Relaxed crystal structures

HfSe2S (P-1), relaxed in r2SCAN+rVV10:
{"group": "P-1", "cell": {"a": 5.249, "b": 3.671, "c": 9.341, "alpha": 89.94, "beta": 97.71, "gamma": 90.28}, "sites": [["Hf", "2i", 0.2162, 0.25, 0.3536], ["Se", "2i", 0.0539, 0.2626, 0.8222], ["Se", "2i", 0.6079, 0.2361, 0.8286], ["S", "2i", 0.7377, 0.25, 0.4512]]}

Sn2SeS (Pmc21), relaxed in r2SCAN+rVV10:
{"group": "Pmc2_1", "cell": {"a": 4.034, "b": 4.538, "c": 11.339}, "sites": [["Sn", "2a", 0, 0.1071, 0], ["Sn", "2b", 0.5, 0.3547, 0.2362], ["Se", "2a", 0, 0.2367, 0.7602], ["S", "2b", 0.5, 0.2631, 0.4642]]}

Sn2SeS (Pmn21), relaxed in r2SCAN+rVV10:
{"group": "Pmn2_1", "cell": {"a": 4.038, "b": 11.342, "c": 4.524}, "sites": [["Sn", "2a", 0, 0.8722, 0.13], ["Sn", "2a", 0, 0.3636, 0.3849], ["Se", "2a", 0, 0.6048, 0.4789], ["S", "2a", 0, 0.0981, 0.0056]]}

Sn2SeS (P21/c), relaxed in r2SCAN+rVV10:
{"group": "P2_1/c", "cell": {"a": 8.084, "b": 4.505, "c": 11.385, "beta": 90.03}, "sites": [["Sn", "4e", 0.1331, 0.1267, 0.1167], ["Sn", "4e", 0.618, 0.1149, 0.1208], ["Se", "4e", 0.1269, 0.4804, 0.8553], ["S", "4e", 0.6224, 0.4927, 0.8481]]}
